Relaxed point defects in WRh2 (Immm)

Each is one defect in a periodic cell, named by the atoms that it adds and removes. Nearby atoms may have rearranged, and its site needn't be the most stable one. Unless it was free, the lattice is the bulk crystal's, which may come from another functional.

One W vacancy (Rh32W15), relaxed in r2SCAN:
47
Lattice="-5.4676 7.5913 0 -5.4676 -7.5913 0 5.4676 0 8.2907" pbc="T T T"
W -5.468 -3.751 0
W -2.734 -3.796 0
W -8.359 0 0
W -5.468 0 0
W -2.576 0 0
W -5.468 3.751 0
W -2.734 3.796 0
Rh -4.101 -5.702 1.353
Rh -6.834 -1.866 1.36
Rh -4.101 -1.866 1.36
Rh -1.366 -1.89 1.353
Rh -6.834 1.866 1.36
Rh -4.101 1.866 1.36
Rh -1.366 1.89 1.353
Rh -4.101 5.702 1.353
Rh -5.468 -3.784 2.778
Rh -2.734 -3.796 2.756
Rh -8.237 0 2.785
Rh -5.468 0 2.811
Rh -2.698 0 2.785
Rh 0 0 2.789
Rh -5.468 3.784 2.778
Rh -2.734 3.796 2.756
W -4.1 -5.688 4.139
W -1.367 -1.903 4.139
W -1.367 1.903 4.139
W -4.1 5.688 4.139
W -1.367 -5.688 4.151
W -4.1 -1.903 4.151
W -4.1 1.903 4.151
W -1.367 5.688 4.151
Rh -2.734 -3.796 5.534
Rh 0 -3.784 5.513
Rh -5.468 0 5.502
Rh -2.77 0 5.505
Rh 0 0 5.48
Rh 2.77 0 5.505
Rh -2.734 3.796 5.534
Rh 0 3.784 5.513
Rh -1.366 -5.702 6.938
Rh -4.101 -1.89 6.938
Rh -1.367 -1.866 6.931
Rh 1.367 -1.866 6.931
Rh -4.101 1.89 6.938
Rh -1.367 1.866 6.931
Rh 1.367 1.866 6.931
Rh -1.366 5.702 6.938

One Rh vacancy (Rh31W16), relaxed in r2SCAN:
47
Lattice="-5.4676 7.5913 0 -5.4676 -7.5913 0 5.4676 0 8.2907" pbc="T T T"
W -2.734 -3.796 0.016
W -2.734 3.796 0.016
Rh -6.833 -1.892 1.344
Rh -4.102 -1.892 1.344
Rh -6.833 1.892 1.344
Rh -4.102 1.892 1.344
Rh -4.119 -5.757 1.379
Rh -1.348 -1.834 1.379
Rh -1.348 1.834 1.379
Rh -4.119 5.757 1.379
Rh -5.468 -3.806 2.746
Rh -2.734 -3.796 2.741
Rh -5.468 3.806 2.746
Rh -2.734 3.796 2.741
Rh -8.186 0 2.77
Rh -5.468 0 2.777
Rh -2.749 0 2.77
W -4.083 -5.699 4.102
W -6.824 -1.906 4.128
W -4.111 -1.906 4.128
W -1.384 -1.893 4.102
W -6.824 1.906 4.128
W -4.111 1.906 4.128
W -1.384 1.893 4.102
W -4.083 5.699 4.102
Rh 0 0 5.359
Rh -2.734 -3.796 5.462
Rh 0 -3.788 5.479
Rh -5.468 0 5.521
Rh -2.72 0 5.484
Rh 2.72 0 5.484
Rh -2.734 3.796 5.462
Rh 0 3.788 5.479
Rh -1.367 -5.679 6.912
Rh -4.101 -1.913 6.912
Rh -1.364 -1.896 6.908
Rh 1.364 -1.896 6.908
Rh -4.101 1.913 6.912
Rh -1.364 1.896 6.908
Rh 1.364 1.896 6.908
Rh -1.367 5.679 6.912
W -5.468 0 8.218
W 0 0 8.245
W 0 -3.799 8.287
W -2.736 0 8.283
W 2.736 0 8.283
W 0 3.799 8.287
